Relaxed structures: P3221 SiO2(10-10) on P42/mnm MgF2(110)

3 cells of SiO2(10-10) on 4 of MgF2(110), with [1-21-3] along [1-11]; the film is strained by +2.5% and −2.7% in the plane and −0.1% along its normal. The learned potential PET-MAD placed the film on the substrate, for up to three pairs of terminations. DFT then relaxed up to 6 Å on each side of the interface, with the rest of the substrate held and the rest of the film rigid, and the same atoms of each slab alone.

The interface (96 F, 48 Mg, 90 O and 45 Si atoms), relaxed in r2SCAN+rVV10:
279
Lattice="3.0267 6.4861 0 -9.08 6.4861 0 0 0 56" pbc="T T F"
F -0.003 0.006 7.523
F -6.056 6.492 7.523
F -3.029 6.492 7.523
F -0.003 6.492 7.523
F -1.512 2.018 8.721
F -4.538 4.469 8.71
F -1.511 4.469 8.71
F 1.515 4.469 8.71
Mg -7.568 6.487 8.673
Mg -4.542 6.487 8.673
Mg -1.515 6.487 8.673
Mg 1.512 6.487 8.673
F -7.565 8.504 8.721
F -4.538 8.504 8.721
F -1.512 8.504 8.721
F -4.538 10.955 8.71
Mg -3.025 3.244 8.928
Mg 0.002 3.243 8.928
Mg -6.052 9.73 8.928
Mg -3.025 9.73 8.928
F -6.055 6.482 10.079
F -3.029 6.482 10.079
F -0.002 6.482 10.079
F 3.025 6.482 10.079
F -3.027 3.248 10.835
F 0 3.248 10.835
F -6.053 9.734 10.835
F -3.027 9.734 10.835
Mg 0 0 12.052
F -1.513 1.288 12.085
Mg -4.54 3.245 12.132
Mg -1.513 3.245 12.132
Mg 1.513 3.245 12.132
F -4.539 5.201 12.09
F -1.513 5.201 12.09
F 1.514 5.201 12.09
Mg -6.053 6.486 12.052
Mg -3.026 6.486 12.052
Mg 0 6.486 12.052
F -7.566 7.774 12.085
F -4.54 7.774 12.085
F -1.513 7.774 12.085
Mg -4.54 9.731 12.132
F -4.539 11.687 12.09
F -3.027 3.243 13.383
F 0 3.243 13.383
F -6.053 9.729 13.383
F -3.027 9.729 13.383
F 0 0 14.067
F -6.053 6.486 14.067
F -3.027 6.486 14.067
F 0 6.486 14.067
F -1.513 1.963 15.346
Mg -3.027 3.243 15.346
Mg 0 3.243 15.346
F -4.54 4.523 15.346
F -1.513 4.523 15.346
F 1.513 4.523 15.346
Mg -7.567 6.486 15.346
Mg -4.54 6.486 15.346
Mg -1.513 6.486 15.346
Mg 1.513 6.486 15.346
F -7.567 8.45 15.346
F -4.54 8.45 15.346
F -1.513 8.45 15.346
Mg -6.053 9.729 15.346
Mg -3.027 9.729 15.346
F -4.54 11.009 15.346
F 0 0 16.626
F -6.053 6.486 16.626
F -3.027 6.486 16.626
F 0 6.486 16.626
F -3.027 3.243 17.31
F 0 3.243 17.31
F -6.053 9.729 17.31
F -3.027 9.729 17.31
Mg 0 0 18.589
F -1.513 1.28 18.589
Mg -4.54 3.243 18.589
Mg -1.513 3.243 18.589
Mg 1.513 3.243 18.589
F -4.54 5.206 18.589
F -1.513 5.206 18.589
F 1.513 5.206 18.589
Mg -6.053 6.486 18.589
Mg -3.027 6.486 18.589
Mg 0 6.486 18.589
F -7.567 7.766 18.589
F -4.54 7.766 18.589
F -1.513 7.766 18.589
Mg -4.54 9.729 18.589
F -4.54 11.693 18.589
F -3.027 3.243 19.869
F 0 3.243 19.869
F -6.053 9.729 19.869
F -3.027 9.729 19.869
F 0 0 20.553
F -6.053 6.486 20.553
F -3.027 6.486 20.553
F 0 6.486 20.553
Mg -3.024 3.242 21.832
F -4.52 4.523 21.828
F 1.486 4.512 21.819
Mg -4.518 6.492 21.848
F -1.509 8.451 21.85
Mg -6.054 9.726 21.789
F -4.528 10.998 21.823
F -1.505 1.959 21.877
Mg 0 3.231 21.86
F -1.497 4.511 21.867
Mg -7.592 6.468 21.856
Mg -1.528 6.484 21.856
Mg 1.521 6.473 21.853
F -7.58 8.439 21.871
F -4.519 8.461 21.856
Mg -3.005 9.74 21.859
F -6.055 6.439 23.059
F 0.003 6.507 23.116
F 2.992 6.418 23.186
F -3.015 6.457 23.158
F -6.076 9.842 23.699
F -3.015 3.258 23.816
F -0.008 3.208 23.934
F -2.912 9.819 23.889
F -4.588 7.85 24.717
Mg -0.064 6.528 25.043
Mg -6.037 6.572 24.972
F -7.594 7.713 25.012
F -1.541 7.893 25
Mg -4.537 9.772 24.953
F -4.402 11.699 25.019
Mg -1.56 3.242 25.078
F -1.556 5.234 25.087
Mg -7.471 9.675 25.05
F -1.496 1.234 25.242
Mg -4.407 3.344 25.183
F 1.335 5.143 25.165
F -4.546 5.298 25.216
Mg -3.073 6.652 25.287
Mg -6.053 12.809 25.314
F -5.947 9.671 26.164
O -2.809 3.278 26.567
F -2.959 10.141 26.655
F 0.738 2.615 26.949
F -0.874 6.71 26.969
O -3.691 7.263 27.074
O -5.909 12.313 27.193
O -6.315 7.521 27.735
Si -2.849 2.923 28.132
O 0.751 5.262 28.144
Si -4.787 7.023 28.169
Si -7.356 8.668 28.199
Si -2.539 10.429 28.234
Si -6.69 11.587 28.343
O -5.029 5.414 28.362
Si -0.136 6.554 28.394
O 0.713 7.914 28.522
O -1.406 9.342 28.489
O -6.58 9.983 28.651
O -2.132 3.945 29.141
O -3.769 10.1 29.173
O 0.662 1.705 29.304
O -1.252 6.335 29.519
O -4.464 7.627 29.662
O 2.664 5.745 29.806
Si -1.626 4.952 30.293
Si -3.829 8.954 30.331
Si -8.726 7.041 30.399
O -0.278 4.35 30.942
O -7.281 6.57 30.948
O -2.36 8.677 30.959
O -2.739 5.281 31.424
O -0.661 1.098 31.547
O -4.753 9.616 31.472
O -0.27 7.372 32.049
O -5.312 5.191 32.063
O -7.336 9.516 32.066
Si 0.562 4.103 32.292
Si -6.488 6.269 32.304
Si -1.47 8.438 32.284
Si -3.812 4.871 32.582
Si 1.233 7.033 32.582
Si -5.83 9.195 32.582
O -3.743 3.282 32.804
O 1.302 5.444 32.804
O -5.761 7.606 32.804
O -0.503 3.635 33.408
O -7.565 5.797 33.408
O -2.521 7.959 33.408
O -1.476 1.257 33.994
O -3.494 5.581 33.994
O -5.512 9.905 33.994
Si -0.722 2.56 34.584
Si -2.74 6.884 34.584
Si -4.758 11.208 34.584
O 0.745 2.171 35.146
O -1.273 6.495 35.146
O -3.291 10.819 35.146
O -1.676 3.182 35.732
O -3.694 7.506 35.732
O -5.712 11.83 35.732
O 0.744 5.197 36.267
O -6.318 7.359 36.267
O -1.274 9.522 36.267
Si -5.488 4.103 36.509
Si -0.443 6.265 36.509
Si -7.506 8.427 36.509
Si -2.803 2.709 36.798
Si 2.242 4.871 36.798
Si -4.821 7.033 36.798
O -4.752 5.444 37.02
O 0.293 7.606 37.02
O -6.77 9.768 37.02
O 0.506 1.473 37.624
O -1.512 5.797 37.624
O -3.53 10.121 37.624
O -2.485 3.419 38.21
O 2.56 5.581 38.21
O -4.503 7.743 38.21
Si -1.731 4.722 38.8
Si -8.793 6.884 38.8
Si -3.749 9.046 38.8
O -0.264 4.333 39.362
O -7.326 6.495 39.362
O -2.282 8.657 39.362
O -0.667 1.02 39.948
O -2.685 5.344 39.948
O -4.703 9.668 39.948
O -5.309 5.197 40.483
O -0.265 7.359 40.483
O -7.327 9.522 40.483
Si 0.565 4.103 40.725
Si -6.497 6.265 40.725
Si -1.452 8.427 40.725
Si -3.812 4.871 41.014
Si 1.233 7.033 41.014
Si -5.83 9.195 41.014
O -3.743 3.282 41.236
O 1.302 5.444 41.236
O -5.761 7.606 41.236
O -0.503 3.635 41.84
O -7.565 5.797 41.84
O -2.521 7.959 41.84
O -1.501 1.267 42.426
O -3.519 5.591 42.426
O -5.537 9.915 42.426
Si -0.749 2.568 43.016
Si -2.766 6.892 43.016
Si -4.784 11.216 43.016
O 0.68 2.147 43.639
O -1.338 6.471 43.639
O -3.356 10.796 43.639
O -1.702 3.215 44.151
O -3.719 7.539 44.151
O -5.737 11.863 44.151
O 0.72 5.183 44.634
O -6.342 7.345 44.634
O -1.298 9.507 44.634
Si -5.487 4.095 44.956
Si -0.443 6.257 44.956
Si -7.505 8.419 44.956
Si -2.838 2.718 45.192
Si 2.207 4.88 45.192
Si -4.856 7.042 45.192
O -4.757 5.455 45.42
O 0.288 7.617 45.42
O -6.775 9.779 45.42
O 0.628 1.401 46.16
O -1.39 5.725 46.16
O -3.408 10.049 46.16
O -2.583 3.474 46.598
O 2.461 5.636 46.598
O -4.601 7.798 46.598
Si -1.511 4.506 47.209
Si -8.573 6.668 47.209
Si -3.529 8.831 47.209
O -0.722 4.304 48.476
O -7.785 6.466 48.476
O -2.74 8.628 48.476

The strained slab of P3221 SiO2(10-10) alone (90 O and 45 Si atoms), relaxed in r2SCAN+rVV10:
135
Lattice="3.0267 6.4861 0 -9.08 6.4861 0 0 0 34.56" pbc="T T F"
O -1.3 3.365 6.832
O -3.36 7.739 6.812
O -5.364 12.067 6.85
O -4.128 3.304 7.034
O 0.903 5.461 7.041
O -6.175 7.633 7.037
Si -2.567 2.95 7.583
Si -4.608 7.287 7.574
Si -6.616 11.608 7.598
Si -5.189 4.172 7.779
Si -0.15 6.334 7.789
Si -7.23 8.504 7.785
O -4.86 5.677 7.876
O 0.193 7.833 7.905
O -6.869 10.001 7.91
O 0.635 1.551 8.664
O -1.375 5.868 8.654
O -3.38 10.19 8.655
O -2.664 3.574 9.138
O -4.684 7.893 9.137
O 2.367 5.737 9.156
Si -1.748 4.73 9.773
Si -8.814 6.894 9.778
Si -3.766 9.05 9.769
O -0.296 4.28 10.331
O -7.36 6.442 10.331
O -2.315 8.599 10.331
O -0.648 1.072 10.942
O -2.668 5.39 10.935
O -4.686 9.711 10.932
O -5.3 5.199 11.43
O -0.255 7.361 11.43
O -7.318 9.523 11.431
Si 0.567 4.099 11.683
Si -6.495 6.261 11.682
Si -1.451 8.422 11.682
Si -3.807 4.872 11.976
Si 1.238 7.035 11.976
Si -5.825 9.197 11.976
O -3.738 3.283 12.198
O 1.306 5.445 12.198
O -5.756 7.607 12.198
O -0.498 3.636 12.802
O -7.561 5.798 12.802
O -2.516 7.96 12.802
O -1.471 1.258 13.389
O -3.489 5.582 13.389
O -5.507 9.906 13.389
Si -0.718 2.562 13.979
Si -2.735 6.886 13.979
Si -4.753 11.21 13.979
O 0.75 2.172 14.54
O -1.268 6.496 14.54
O -3.286 10.82 14.54
O -1.672 3.183 15.126
O -3.689 7.507 15.126
O -5.707 11.831 15.126
O 0.749 5.199 15.662
O -6.313 7.361 15.662
O -1.269 9.523 15.662
Si -5.483 4.105 15.903
Si -0.439 6.267 15.903
Si -7.501 8.429 15.903
Si -2.798 2.71 16.192
Si 2.247 4.872 16.192
Si -4.816 7.035 16.192
O -4.747 5.445 16.414
O 0.297 7.607 16.414
O -6.765 9.769 16.414
O 0.511 1.474 17.018
O -1.507 5.798 17.018
O -3.525 10.122 17.018
O -2.48 3.42 17.605
O 2.564 5.582 17.605
O -4.498 7.744 17.605
Si -1.726 4.723 18.195
Si -8.789 6.886 18.195
Si -3.744 9.048 18.195
O -0.259 4.334 18.756
O -7.322 6.496 18.756
O -2.277 8.658 18.756
O -0.663 1.021 19.342
O -2.68 5.345 19.342
O -4.698 9.669 19.342
O -5.304 5.199 19.877
O -0.26 7.361 19.877
O -7.322 9.523 19.877
Si 0.57 4.105 20.119
Si -6.492 6.267 20.119
Si -1.447 8.429 20.119
Si -3.807 4.872 20.408
Si 1.238 7.035 20.408
Si -5.825 9.197 20.408
O -3.738 3.283 20.63
O 1.306 5.445 20.63
O -5.756 7.607 20.63
O -0.498 3.636 21.234
O -7.561 5.798 21.234
O -2.516 7.96 21.234
O -1.497 1.268 21.82
O -3.514 5.593 21.82
O -5.532 9.917 21.82
Si -0.744 2.57 22.41
Si -2.761 6.894 22.41
Si -4.779 11.218 22.41
O 0.685 2.149 23.033
O -1.333 6.473 23.033
O -3.351 10.797 23.033
O -1.697 3.216 23.546
O -3.715 7.541 23.546
O -5.732 11.865 23.546
O 0.725 5.185 24.028
O -6.337 7.347 24.028
O -1.293 9.509 24.028
Si -5.482 4.096 24.35
Si -0.438 6.258 24.35
Si -7.5 8.42 24.35
Si -2.833 2.72 24.586
Si 2.211 4.882 24.586
Si -4.851 7.044 24.586
O -4.752 5.456 24.814
O 0.292 7.618 24.814
O -6.77 9.78 24.814
O 0.632 1.402 25.554
O -1.385 5.726 25.554
O -3.403 10.051 25.554
O -2.579 3.475 25.992
O 2.466 5.637 25.992
O -4.596 7.8 25.992
Si -1.506 4.508 26.603
Si -8.569 6.67 26.603
Si -3.524 8.832 26.603
O -0.718 4.305 27.87
O -7.78 6.467 27.87
O -2.735 8.629 27.87

The interface (96 F, 48 Mg, 90 O and 45 Si atoms), relaxed in r2SCAN+rVV10:
279
Lattice="3.0267 6.4861 0 -9.08 6.4861 0 0 0 53.76" pbc="T T F"
F -0.003 0.006 6.724
F -6.056 6.492 6.724
F -3.029 6.492 6.724
F -0.003 6.492 6.724
F -1.512 2.018 7.922
F -4.538 4.469 7.911
F -1.511 4.469 7.911
F 1.515 4.469 7.911
Mg -7.568 6.487 7.875
Mg -4.542 6.487 7.875
Mg -1.515 6.487 7.875
Mg 1.512 6.487 7.875
F -7.565 8.504 7.922
F -4.538 8.504 7.922
F -1.512 8.504 7.922
F -4.538 10.955 7.911
Mg -3.025 3.244 8.13
Mg 0.002 3.243 8.13
Mg -6.052 9.73 8.13
Mg -3.025 9.73 8.13
F -6.055 6.482 9.28
F -3.029 6.482 9.28
F -0.002 6.482 9.28
F 3.025 6.482 9.28
F -3.027 3.248 10.037
F 0 3.248 10.037
F -6.053 9.734 10.037
F -3.027 9.734 10.037
Mg 0 0 11.253
F -1.513 1.288 11.286
Mg -4.54 3.245 11.334
Mg -1.513 3.245 11.334
Mg 1.513 3.245 11.334
F -4.539 5.201 11.291
F -1.513 5.201 11.291
F 1.514 5.201 11.291
Mg -6.053 6.486 11.253
Mg -3.026 6.486 11.253
Mg 0 6.486 11.253
F -7.566 7.774 11.286
F -4.54 7.774 11.286
F -1.513 7.774 11.286
Mg -4.54 9.731 11.334
F -4.539 11.687 11.291
F -3.027 3.243 12.584
F 0 3.243 12.584
F -6.053 9.729 12.584
F -3.027 9.729 12.584
F 0 0 13.268
F -6.053 6.486 13.268
F -3.027 6.486 13.268
F 0 6.486 13.268
F -1.513 1.963 14.548
Mg -3.027 3.243 14.548
Mg 0 3.243 14.548
F -4.54 4.523 14.548
F -1.513 4.523 14.548
F 1.513 4.523 14.548
Mg -7.567 6.486 14.548
Mg -4.54 6.486 14.548
Mg -1.513 6.486 14.548
Mg 1.513 6.486 14.548
F -7.567 8.45 14.548
F -4.54 8.45 14.548
F -1.513 8.45 14.548
Mg -6.053 9.729 14.548
Mg -3.027 9.729 14.548
F -4.54 11.009 14.548
F 0 0 15.827
F -6.053 6.486 15.827
F -3.027 6.486 15.827
F 0 6.486 15.827
F -3.027 3.243 16.511
F 0 3.243 16.511
F -6.053 9.729 16.511
F -3.027 9.729 16.511
Mg 0 0 17.791
F -1.513 1.28 17.791
Mg -4.54 3.243 17.791
Mg -1.513 3.243 17.791
Mg 1.513 3.243 17.791
F -4.54 5.206 17.791
F -1.513 5.206 17.791
F 1.513 5.206 17.791
Mg -6.053 6.486 17.791
Mg -3.027 6.486 17.791
Mg 0 6.486 17.791
F -7.567 7.766 17.791
F -4.54 7.766 17.791
F -1.513 7.766 17.791
Mg -4.54 9.729 17.791
F -4.54 11.693 17.791
F -3.027 3.243 19.07
F 0 3.243 19.07
F -6.053 9.729 19.07
F -3.027 9.729 19.07
F 0 0 19.754
F -6.053 6.486 19.754
F -3.027 6.486 19.754
F 0 6.486 19.754
Mg -3.033 3.244 21.016
Mg 0.011 3.25 21.045
F -4.559 4.519 21.034
F -1.513 4.513 21.023
F 1.517 4.523 20.99
Mg -1.527 6.472 21.021
Mg 1.542 6.487 21.036
F -7.573 8.444 21.042
Mg -6.059 9.731 21.004
F -1.504 1.972 21.071
Mg -7.58 6.481 21.095
Mg -4.548 6.481 21.057
F -1.524 8.442 21.075
F -4.526 8.454 21.096
Mg -3.016 9.726 21.092
F -4.519 10.997 21.076
F 0.004 6.435 22.245
F -3.033 6.436 22.345
F -6.046 6.492 22.358
F -6.071 12.922 22.374
F -6.108 9.79 22.942
F -3.06 3.341 22.958
F 0.068 3.357 23.051
F -2.988 9.737 23.207
F -1.546 1.342 24.028
Mg 0.028 6.539 24.134
Mg -1.526 3.288 24.173
F -1.394 5.22 24.233
F -1.467 7.754 24.232
F -7.634 7.877 24.198
Mg -4.658 9.761 24.196
Mg -3.046 6.396 24.344
F -4.499 7.803 24.293
Mg -7.493 9.818 24.325
F -4.598 11.72 24.329
Mg -4.396 3.22 24.41
F -4.639 5.165 24.4
Mg -6.091 6.565 24.352
Mg -0.023 0.123 24.547
F 1.474 5.298 24.517
F -2.844 3.197 25.511
F -6.005 9.785 25.532
F 0.021 3.31 25.763
O -6.46 6.691 26.239
O -2.865 6.309 26.255
O -0.512 0.859 26.406
F -2.073 8.801 26.5
Si -0.143 2.228 27.032
Si -2.175 7.329 27.184
Si -6.558 6.021 27.602
O -0.67 6.89 27.694
O -7.742 8.809 27.713
O -5.569 4.774 27.844
O -1.114 3.049 28.056
O -4.967 12.187 28.279
O -3.103 7.707 28.488
O 1.399 5.381 28.713
O -3.656 3.179 28.848
O -5.821 7.323 28.811
Si 0.191 6.449 28.99
Si -6.899 8.663 29.042
Si -4.795 4.256 29.152
Si -6.153 11.592 29.207
Si -2.14 2.795 29.275
O -6.007 9.965 29.348
Si -4.215 7.125 29.457
O 0.942 7.719 29.65
O -4.087 5.57 29.798
O -0.874 5.931 30.102
O -2.907 10.225 30.169
O -7.866 8.23 30.253
O -1.778 3.571 30.647
O -5.902 12.266 30.665
O -4.093 7.934 30.831
Si -1.109 4.885 31.301
Si -8.178 7.053 31.325
Si -3.164 9.168 31.344
O 0.347 4.495 31.897
O -6.728 6.604 31.892
O -1.704 8.735 31.893
O -0.061 1.16 32.477
O -2.079 5.484 32.477
O -4.097 9.808 32.477
O -4.703 5.337 33.012
O 0.341 7.499 33.012
O -6.721 9.661 33.012
Si 1.172 4.243 33.254
Si -5.891 6.405 33.254
Si -0.846 8.567 33.254
Si -3.205 5.011 33.543
Si 1.839 7.173 33.543
Si -5.223 9.335 33.543
O -3.137 3.422 33.765
O 1.908 5.584 33.765
O -5.154 7.746 33.765
O 0.103 3.775 34.369
O -6.959 5.937 34.369
O -1.915 8.099 34.369
O -0.87 1.397 34.955
O -2.888 5.721 34.955
O -4.905 10.045 34.955
Si -0.116 2.7 35.545
Si -2.134 7.024 35.545
Si -4.152 11.348 35.545
O -5.711 4.473 36.107
O -0.667 6.635 36.107
O -7.729 8.797 36.107
O -1.07 3.322 36.693
O -3.088 7.646 36.693
O -5.106 11.97 36.693
O -3.694 3.175 37.228
O 1.35 5.337 37.228
O -5.712 7.499 37.228
Si -4.882 4.243 37.47
Si 0.163 6.405 37.47
Si -6.899 8.567 37.47
Si -2.197 2.849 37.759
Si -4.214 7.173 37.759
Si -6.232 11.497 37.759
O -4.146 5.584 37.981
O 0.899 7.746 37.981
O -6.163 9.908 37.981
O -0.906 5.937 38.585
O -7.968 8.099 38.585
O -2.924 10.261 38.585
O -1.879 3.559 39.171
O -3.896 7.883 39.171
O -5.914 12.207 39.171
Si -1.125 4.862 39.761
Si -8.187 7.024 39.761
Si -3.143 9.186 39.761
O 0.342 4.473 40.323
O -6.72 6.635 40.323
O -1.676 8.797 40.323
O -0.061 1.16 40.909
O -2.079 5.484 40.909
O -4.097 9.808 40.909
O -4.703 5.337 41.444
O 0.341 7.499 41.444
O -6.721 9.661 41.444
Si 1.172 4.243 41.686
Si -5.891 6.405 41.686
Si -0.846 8.567 41.686
Si -3.198 5.011 41.974
Si 1.846 7.173 41.974
Si -5.216 9.335 41.974
O -3.136 3.419 42.206
O 1.908 5.581 42.206
O -5.154 7.744 42.206
O 0.071 3.796 42.792
O -6.991 5.958 42.792
O -1.947 8.12 42.792
O -0.794 1.384 43.373
O -2.812 5.708 43.373
O -4.829 10.032 43.373
Si -0.121 2.718 43.978
Si -2.139 7.042 43.978
Si -4.156 11.366 43.978
O -5.75 4.745 44.671
O -0.705 6.907 44.671
O -7.767 9.069 44.671
O -1.205 3.242 45.083
O -3.223 7.566 45.083
O -5.241 11.89 45.083
O -3.608 4.018 45.807
O 1.436 6.18 45.807
O -5.626 8.342 45.807
Si -2.458 2.998 45.995
Si -4.475 7.322 45.995
Si -6.493 11.646 45.995
Si -5.183 4.424 46.203
Si -0.139 6.586 46.203
Si -7.201 8.748 46.203
O -4.794 5.992 46.76
O 0.25 8.154 46.76
O -6.812 10.316 46.76
O -0.99 5.613 47.029
O -8.052 7.775 47.029
O -3.008 9.937 47.029

The strained slab of P3221 SiO2(10-10) alone (90 O and 45 Si atoms), relaxed in r2SCAN+rVV10:
135
Lattice="3.0267 6.4861 0 -9.08 6.4861 0 0 0 34.56" pbc="T T F"
O -0.86 1.206 7.294
O -2.895 5.344 7.526
O -4.923 9.689 7.501
Si -0.215 2.236 8.191
Si -2.243 6.483 8.276
Si -4.263 10.813 8.266
O -5.72 4.521 8.536
O -0.672 6.689 8.538
O -7.734 8.856 8.535
O -1.035 3.27 9.133
O -3.065 7.571 9.149
O -5.084 11.904 9.141
O -3.7 3.164 9.679
O 1.345 5.336 9.672
O -5.726 7.491 9.683
Si -4.862 4.254 9.883
Si 0.184 6.427 9.887
Si -6.886 8.586 9.885
Si -2.205 2.854 10.19
Si -4.241 7.166 10.209
Si -6.252 11.494 10.207
O 0.924 7.751 10.429
O -4.149 5.579 10.461
O -6.162 9.908 10.457
O -0.909 5.951 10.992
O -7.981 8.102 10.985
O -2.938 10.251 10.977
O -1.884 3.579 11.592
O -3.911 7.891 11.609
O -5.926 12.221 11.605
Si -1.125 4.879 12.179
Si -8.188 7.039 12.178
Si -3.146 9.196 12.178
O 0.34 4.484 12.744
O -6.723 6.644 12.744
O -1.679 8.806 12.744
O -0.062 1.167 13.33
O -2.08 5.491 13.33
O -4.098 9.816 13.33
O -4.704 5.345 13.866
O 0.341 7.507 13.866
O -6.722 9.669 13.866
Si 1.171 4.251 14.108
Si -5.891 6.413 14.108
Si -0.847 8.575 14.108
Si -3.206 5.019 14.397
Si 1.838 7.181 14.397
Si -5.224 9.343 14.397
O -3.137 3.429 14.618
O 1.907 5.591 14.618
O -5.155 7.753 14.618
O 0.102 3.783 15.223
O -6.96 5.944 15.223
O -1.915 8.107 15.223
O -0.87 1.404 15.809
O -2.888 5.728 15.809
O -4.906 10.052 15.809
Si -0.117 2.708 16.399
Si -2.135 7.032 16.399
Si -4.152 11.356 16.399
O -5.712 4.481 16.96
O -0.667 6.643 16.96
O -7.73 8.805 16.96
O -1.071 3.329 17.546
O -3.089 7.653 17.546
O -5.106 11.977 17.546
O -3.695 3.183 18.082
O 1.35 5.345 18.082
O -5.713 7.507 18.082
Si -4.882 4.251 18.324
Si 0.162 6.413 18.324
Si -6.9 8.575 18.324
Si -2.197 2.857 18.613
Si -4.215 7.181 18.613
Si -6.233 11.505 18.613
O -4.146 5.591 18.834
O 0.898 7.753 18.834
O -6.164 9.915 18.834
O -0.906 5.944 19.439
O -7.969 8.107 19.439
O -2.924 10.269 19.439
O -1.879 3.566 20.025
O -3.897 7.89 20.025
O -5.915 12.214 20.025
Si -1.126 4.87 20.615
Si -8.188 7.032 20.615
Si -3.143 9.194 20.615
O 0.341 4.48 21.176
O -6.721 6.643 21.176
O -1.676 8.805 21.176
O -0.062 1.167 21.762
O -2.08 5.491 21.762
O -4.098 9.816 21.762
O -4.704 5.345 22.298
O 0.341 7.507 22.298
O -6.722 9.669 22.298
Si 1.171 4.251 22.54
Si -5.891 6.413 22.54
Si -0.847 8.575 22.54
Si -3.199 5.018 22.828
Si 1.846 7.18 22.828
Si -5.217 9.342 22.828
O -3.137 3.427 23.059
O 1.908 5.589 23.059
O -5.154 7.751 23.059
O 0.071 3.804 23.645
O -6.992 5.966 23.645
O -1.947 8.128 23.645
O -0.794 1.392 24.226
O -2.812 5.716 24.226
O -4.83 10.04 24.226
Si -0.122 2.726 24.831
Si -2.139 7.05 24.831
Si -4.157 11.374 24.831
O -5.75 4.752 25.524
O -0.706 6.914 25.524
O -7.768 9.076 25.524
O -1.206 3.25 25.936
O -3.224 7.574 25.936
O -5.241 11.898 25.936
O -3.609 4.026 26.66
O 1.436 6.188 26.66
O -5.627 8.35 26.66
Si -2.458 3.006 26.848
Si -4.476 7.33 26.848
Si -6.494 11.654 26.848
Si -5.184 4.431 27.057
Si -0.14 6.593 27.057
Si -7.202 8.755 27.057
O -4.795 6 27.614
O 0.25 8.162 27.614
O -6.813 10.324 27.614
O -0.991 5.621 27.882
O -8.053 7.783 27.882
O -3.008 9.945 27.882
